Relaxed structures: Pnma SrCaSi(001) on R-3c Al2O3(01-12)

2 cells of SrCaSi(001) on 3 of Al2O3(01-12), with [010] along [2-1-10]; the film is strained by −3.3% and −4.9% in the plane and +3.3% along its normal. The learned potential PET-MAD placed the film on the substrate, for up to three pairs of terminations. DFT then relaxed up to 6 Å on each side of the interface, with the rest of the substrate held and the rest of the film rigid, and the same atoms of each slab alone.

The interface (60 Al, 20 Ca, 90 O, 20 Si and 20 Sr atoms), relaxed in r2SCAN+rVV10:
210
Lattice="4.7491 0 0 0 15.3436 0 0 0 53.76" pbc="T T F"
O 3.141 1.017 6.926
O 3.983 3.575 6.928
O 3.141 6.132 6.926
O 3.983 8.689 6.928
O 3.141 11.246 6.926
O 3.983 13.803 6.928
Al 4.614 0.123 7.335
Al 2.51 2.68 7.335
Al 4.614 5.237 7.335
Al 2.51 7.795 7.335
Al 4.614 10.352 7.335
Al 2.51 12.909 7.335
O 0.93 1.597 7.841
O 1.445 4.154 7.841
O 0.93 6.712 7.841
O 1.445 9.268 7.841
O 0.93 11.826 7.841
O 1.445 14.383 7.841
Al 2.357 0.474 8.616
Al 0.019 3.032 8.617
Al 2.357 5.589 8.616
Al 0.019 8.146 8.617
Al 2.357 10.703 8.616
Al 0.019 13.261 8.617
O 3.11 2.291 9.066
O 4.014 4.849 9.066
O 3.11 7.406 9.066
O 4.014 9.964 9.066
O 3.11 12.521 9.066
O 4.014 15.078 9.066
O 1.638 0.562 10.342
O 0.736 3.118 10.343
O 1.638 5.676 10.342
O 0.736 8.232 10.343
O 1.638 10.791 10.342
O 0.736 13.347 10.343
Al 2.376 2.348 10.728
Al 4.748 4.905 10.729
Al 2.376 7.463 10.728
Al 4.748 10.02 10.729
Al 2.376 12.577 10.728
Al 4.748 15.134 10.729
O 3.829 1.233 11.436
O 3.295 3.791 11.436
O 3.829 6.348 11.436
O 3.295 8.905 11.436
O 3.829 11.462 11.436
O 3.295 14.02 11.436
Al 2.375 0.119 12.144
Al 0 2.676 12.144
Al 2.375 5.233 12.144
Al 0 7.79 12.144
Al 2.375 10.348 12.144
Al 0 12.905 12.144
O 1.647 1.909 12.499
O 0.727 4.466 12.499
O 1.647 7.023 12.499
O 0.727 9.58 12.499
O 1.647 12.138 12.499
O 0.727 14.695 12.499
O 3.102 0.206 13.845
O 4.022 2.763 13.845
O 3.102 5.32 13.845
O 4.022 7.878 13.845
O 3.102 10.435 13.845
O 4.022 12.992 13.845
Al 2.375 1.996 14.2
Al 0 4.553 14.2
Al 2.375 7.11 14.2
Al 0 9.668 14.2
Al 2.375 12.225 14.2
Al 0 14.782 14.2
O 0.92 0.881 14.908
O 1.454 3.438 14.908
O 0.92 5.996 14.908
O 1.454 8.553 14.908
O 0.92 11.11 14.908
O 1.454 13.667 14.908
Al 0 2.323 15.616
Al 2.375 4.881 15.616
Al 0 7.438 15.616
Al 2.375 9.995 15.616
Al 0 12.552 15.616
Al 2.375 15.11 15.616
O 3.102 1.556 15.971
O 4.022 4.114 15.971
O 3.102 6.671 15.971
O 4.022 9.228 15.971
O 3.102 11.785 15.971
O 4.022 14.343 15.971
O 0.727 2.411 17.317
O 1.647 4.968 17.317
O 0.727 7.525 17.317
O 1.647 10.082 17.317
O 0.727 12.64 17.317
O 1.647 15.197 17.317
Al 2.375 1.643 17.672
Al 0 4.201 17.672
Al 2.375 6.758 17.672
Al 0 9.315 17.672
Al 2.375 11.873 17.672
Al 0 14.43 17.672
O 3.816 0.531 18.366
O 3.294 3.086 18.369
O 3.841 5.639 18.366
O 3.308 8.203 18.367
O 3.83 10.757 18.368
O 3.283 13.311 18.366
Al 4.726 1.965 19.086
Al 2.373 4.533 19.067
Al 0.021 7.075 19.09
Al 2.397 9.637 19.086
Al 0.001 12.204 19.067
Al 2.354 14.747 19.089
O 1.608 1.202 19.465
O 0.737 3.749 19.47
O 1.675 6.312 19.469
O 0.766 8.874 19.466
O 1.638 11.421 19.47
O 0.699 13.983 19.469
O 3.125 4.566 20.728
O 3.999 12.238 20.729
O 3.961 2.05 20.774
O 4.072 7.177 20.752
O 3.162 9.721 20.774
O 3.052 14.847 20.752
Al 2.302 1.187 21.186
Al 0.01 3.857 21.161
Al 2.476 6.433 21.192
Al 0.073 8.859 21.187
Al 2.365 11.528 21.161
Al 4.647 14.105 21.192
O 0.839 0.168 21.94
O 0.964 5.251 21.928
O 1.535 7.839 21.941
O 1.411 12.922 21.927
O 1.378 2.695 21.994
O 0.997 10.368 21.994
Al 2.427 4.208 22.388
Al 4.696 11.88 22.388
Al 4.556 1.61 22.471
Al 2.567 9.282 22.471
O 3.889 13.499 22.849
O 3.041 0.79 22.934
O 3.233 5.827 22.85
Al 0.092 6.731 22.878
O 4.082 8.462 22.935
Al 2.282 14.403 22.876
O 3.872 3.283 22.993
O 3.25 10.956 22.992
Ca 2.143 1.646 24.962
Ca 0.233 9.318 24.965
Sr 3.773 4.694 25.054
Sr 3.346 12.366 25.053
Si 1.193 6.638 25.313
Si 1.176 14.312 25.311
Ca 3.392 7.451 27.099
Ca 3.726 15.123 27.099
Si 3.579 2.649 27.419
Si 3.535 10.321 27.417
Sr 1.186 4.755 28.028
Sr 1.181 12.427 28.027
Sr 1.238 1.045 29.292
Sr 1.129 8.716 29.292
Si 3.557 6.529 29.982
Si 3.557 14.201 29.982
Ca 3.558 3.528 30.34
Ca 3.558 11.2 30.34
Ca 1.183 5.863 31.683
Ca 1.183 13.535 31.683
Si 1.184 2.859 32.043
Si 1.184 10.531 32.043
Sr 3.559 0.715 32.716
Sr 3.559 8.387 32.716
Sr 3.561 4.554 34.011
Sr 3.561 12.226 34.011
Si 1.186 6.698 34.684
Si 1.186 14.37 34.684
Ca 1.185 2.025 35.041
Ca 1.185 9.697 35.041
Ca 3.559 7.362 36.39
Ca 3.559 15.033 36.39
Si 3.559 2.695 36.744
Si 3.559 10.367 36.744
Sr 1.185 4.838 37.423
Sr 1.185 12.51 37.423
Sr 1.182 1.001 38.713
Sr 1.182 8.673 38.713
Si 3.557 6.529 39.388
Si 3.557 14.201 39.388
Ca 3.558 3.528 39.747
Ca 3.558 11.2 39.747
Ca 1.183 5.863 41.09
Ca 1.183 13.535 41.09
Si 1.184 2.859 41.449
Si 1.184 10.531 41.449
Sr 3.561 0.735 42.146
Sr 3.561 8.407 42.146
Sr 3.56 4.597 43.416
Sr 3.56 12.268 43.416
Si 1.183 6.67 44.168
Si 1.183 14.342 44.168
Ca 1.185 1.984 44.404
Ca 1.185 9.655 44.404
Si 3.556 2.776 45.934
Ca 3.556 7.535 45.856
Si 3.556 10.448 45.934
Ca 3.556 15.207 45.856
Sr 1.184 4.45 46.822
Sr 1.184 12.122 46.822

The strained slab of Pnma SrCaSi(001) alone (20 Ca, 20 Si and 20 Sr atoms), relaxed in r2SCAN+rVV10:
60
Lattice="4.7491 0 0 0 15.3436 0 0 0 35.84" pbc="T T F"
Sr 3.554 4.982 6.809
Sr 3.554 12.654 6.808
Si 1.179 6.65 7.691
Si 1.179 14.322 7.691
Ca 1.179 1.91 7.795
Ca 1.179 9.582 7.795
Ca 3.554 7.437 9.249
Ca 3.554 15.109 9.249
Si 3.554 2.754 9.468
Si 3.554 10.426 9.467
Sr 1.18 4.842 10.227
Sr 1.18 12.514 10.226
Sr 1.18 1.034 11.512
Sr 1.179 8.706 11.512
Si 3.553 6.566 12.193
Si 3.553 14.238 12.193
Ca 3.554 3.565 12.551
Ca 3.554 11.237 12.551
Ca 1.18 5.9 13.894
Ca 1.18 13.572 13.894
Si 1.18 2.896 14.254
Si 1.18 10.568 14.254
Sr 3.555 0.752 14.927
Sr 3.555 8.424 14.927
Sr 3.558 4.591 16.221
Sr 3.558 12.263 16.221
Si 1.182 6.735 16.895
Si 1.182 14.407 16.895
Ca 1.182 2.062 17.252
Ca 1.182 9.734 17.252
Ca 3.556 7.399 18.601
Ca 3.556 15.07 18.601
Si 3.555 2.732 18.955
Si 3.555 10.404 18.955
Sr 1.181 4.875 19.634
Sr 1.181 12.547 19.634
Sr 1.179 1.038 20.924
Sr 1.179 8.71 20.924
Si 3.553 6.566 21.599
Si 3.553 14.238 21.599
Ca 3.554 3.565 21.958
Ca 3.554 11.237 21.958
Ca 1.18 5.9 23.301
Ca 1.18 13.572 23.301
Si 1.18 2.896 23.66
Si 1.18 10.568 23.66
Sr 3.557 0.772 24.357
Sr 3.557 8.444 24.357
Sr 3.556 4.634 25.627
Sr 3.556 12.306 25.627
Si 1.179 6.708 26.379
Si 1.179 14.379 26.379
Ca 1.181 2.021 26.615
Ca 1.181 9.693 26.615
Si 3.552 2.813 28.144
Ca 3.552 7.572 28.067
Si 3.552 10.485 28.144
Ca 3.552 15.244 28.067
Sr 1.18 4.488 29.033
Sr 1.18 12.159 29.033
